Relaxed structures: Mg0.0625Cd0.0625Zn0.875O/ZnO on ZnO(0001)

Each layer is strained to the substrate's lattice, and an alloy is one quasirandom cell.

A superlattice of the two layers (Cd2MgO48Zn45), relaxed in r2SCAN:
96
Lattice="6.456 0 0 -3.228 5.5911 0 0 0 31.4895" pbc="T T T"
O 0.001 1.738 0.608
O -1.722 4.72 0.609
O 1.723 4.719 0.609
O 3.229 1.86 0.698
Zn 1.611 0.929 1.332
Zn 4.847 0.929 1.332
Zn 3.229 3.727 1.331
Cd 0 3.726 1.41
O 1.608 0.938 3.321
O 4.85 0.938 3.32
O 3.229 3.743 3.319
O 0.001 3.737 3.578
Zn 3.229 1.874 3.948
Zn 0.001 1.835 4.04
Zn -1.648 4.688 4.034
Zn 1.649 4.688 4.034
O 3.228 1.881 5.924
O 0 1.868 6.01
O -1.628 4.684 6.001
O 1.629 4.684 6.001
Zn 1.636 0.957 6.62
Zn 4.82 0.957 6.62
Zn 3.228 3.723 6.621
Zn 0 3.752 6.6
O 1.621 0.973 8.58
O 4.835 0.973 8.58
O 0 3.739 8.588
O 3.228 3.728 8.581
Mg 0 1.875 9.182
Zn -1.617 4.694 9.18
Zn 1.617 4.694 9.18
Zn 3.228 1.877 9.26
O 0 1.776 11.121
O -1.721 4.753 11.138
O 1.721 4.753 11.138
O 3.228 1.89 11.245
Zn 1.601 0.963 11.864
Zn 4.855 0.963 11.864
Cd 0 3.758 11.945
Zn 3.228 3.761 11.858
O 3.227 3.75 13.848
O 1.609 0.948 13.851
O 4.846 0.948 13.851
O -0.001 3.745 14.109
Zn 3.227 1.882 14.492
Zn -0.001 1.841 14.561
Zn -1.651 4.697 14.56
Zn 1.65 4.697 14.56
O -0.001 1.855 16.529
O 3.227 1.87 16.47
O -1.631 4.675 16.528
O 1.629 4.675 16.528
Zn -0.001 3.736 17.115
Zn 1.626 0.945 17.154
Zn 4.829 0.945 17.154
Zn 3.227 3.719 17.154
O 1.62 0.924 19.122
O 4.835 0.923 19.122
O -0.001 3.716 19.096
O 3.227 3.709 19.122
Zn -0.001 1.856 19.74
Zn -1.611 4.644 19.741
Zn 1.609 4.644 19.741
Zn 3.228 1.851 19.774
O -0.001 1.843 21.714
O 3.228 1.841 21.74
O -1.614 4.637 21.714
O 1.612 4.636 21.714
Zn 1.608 0.906 22.355
Zn 4.847 0.906 22.355
Zn -0.001 3.705 22.353
Zn 3.227 3.711 22.355
O 1.611 0.902 24.325
O 4.845 0.902 24.325
O 0 3.699 24.323
O 3.228 3.704 24.325
Zn 3.228 1.836 24.945
Zn 0 1.837 24.961
Zn -1.612 4.629 24.96
Zn 1.612 4.63 24.96
O 0 1.841 26.931
O 3.228 1.838 26.91
O -1.611 4.631 26.931
O 1.611 4.631 26.931
Zn 1.621 0.909 27.55
Zn 4.836 0.909 27.55
Zn 0 3.701 27.577
Zn 3.228 3.694 27.551
O 1.629 0.925 29.516
O 4.828 0.925 29.516
O 3.228 3.694 29.517
O 0 3.714 29.554
Zn 0.001 1.831 30.14
Zn -1.631 4.654 30.142
Zn 1.632 4.654 30.142
Zn 3.229 1.847 30.197
